Relaxed surfaces of Pt2SbTe3 (P-3m1)

Miller indices refer to the conventional cell with roughly a = 8.1 Å, c = 5.2 Å. A slab's termination, or an adsorbate's site, needn't be the most stable one. Unless it was free, the lattice is the bulk crystal's, which may come from another functional.

A (0001) slab with C added as an adsorbate (1 C, 8 Pt, 4 Sb and 12 Te atoms), relaxed in r2SCAN with the first 12 atoms held:
25
Lattice="8.1222 0 0 -4.0611 7.034 0 0 0 22.369" pbc="T T F"
Sb 4.061 2.345 5.93
Te 0 2.372 5.981
Te -2.007 5.848 5.981
Te 2.007 5.848 5.981
Pt 0 0 7.309
Pt -2.03 3.517 7.313
Pt 2.03 3.517 7.313
Pt 0 7.033 7.313
Te 2.074 1.198 8.619
Te 6.048 1.198 8.619
Te 4.061 4.639 8.619
Sb 0 4.689 8.711
Te -1.943 5.74 11.198
Te 2.117 5.917 11.327
Sb 4.186 2.295 11.418
Te 0.166 2.503 11.386
Pt 0.166 0.085 12.642
Pt -0.016 6.947 12.602
Pt -1.907 3.543 12.696
Pt 2.205 3.611 12.723
Te 2.176 1.221 13.983
Te 4.239 4.772 13.997
C 5.27 0.076 14.177
Te 6.692 1.509 14.408
Sb 0.762 5.185 14.745

A (0001) slab (8 Pt, 4 Sb and 12 Te atoms), relaxed in r2SCAN with the first 12 atoms held:
24
Lattice="8.1222 0 0 -4.0611 7.034 0 0 0 22.369" pbc="T T F"
Sb 4.061 2.345 5.93
Te 0 2.372 5.981
Te -2.007 5.848 5.981
Te 2.007 5.848 5.981
Pt 0 0 7.309
Pt -2.03 3.517 7.313
Pt 2.03 3.517 7.313
Pt 0 7.033 7.313
Te 2.074 1.198 8.619
Te 6.048 1.198 8.619
Te 4.061 4.639 8.619
Sb 0 4.689 8.711
Sb 4.067 2.347 11.177
Te 0.003 2.399 11.274
Te -1.983 5.836 11.275
Te 1.994 5.84 11.277
Pt 4.061 0.001 12.578
Pt -2.029 3.517 12.581
Pt 2.032 3.515 12.578
Pt 4.058 7.033 12.585
Te 2.049 1.182 13.913
Te 6.065 1.186 13.916
Te 4.06 4.659 13.916
Sb 0.007 4.694 13.979

A (0001) slab with CH3 added as an adsorbate (1 C, 3 H, 8 Pt, 4 Sb and 12 Te atoms), relaxed in r2SCAN with the first 12 atoms held:
28
Lattice="8.1222 0 0 -4.0611 7.034 0 0 0 22.369" pbc="T T F"
Sb 4.061 2.345 5.93
Te 0 2.372 5.981
Te -2.007 5.848 5.981
Te 2.007 5.848 5.981
Pt 0 0 7.309
Pt -2.03 3.517 7.313
Pt 2.03 3.517 7.313
Pt 0 7.033 7.313
Te 2.074 1.198 8.619
Te 6.048 1.198 8.619
Te 4.061 4.639 8.619
Sb 0 4.689 8.711
Sb 4.063 2.328 11.219
Te 0.001 2.363 11.257
Te -1.998 5.829 11.257
Te 2.002 5.829 11.257
Pt 2.044 3.494 12.611
Pt 6.081 3.494 12.611
Pt 0.002 7.033 12.613
Pt 4.063 7.019 12.594
Te 2.052 1.168 13.937
Te 6.074 1.168 13.937
Sb 0.002 4.672 13.904
Te 4.063 4.651 13.935
C 0.003 4.645 16.079
H -0.034 3.61 16.415
H 0.914 5.123 16.434
H -0.871 5.187 16.436
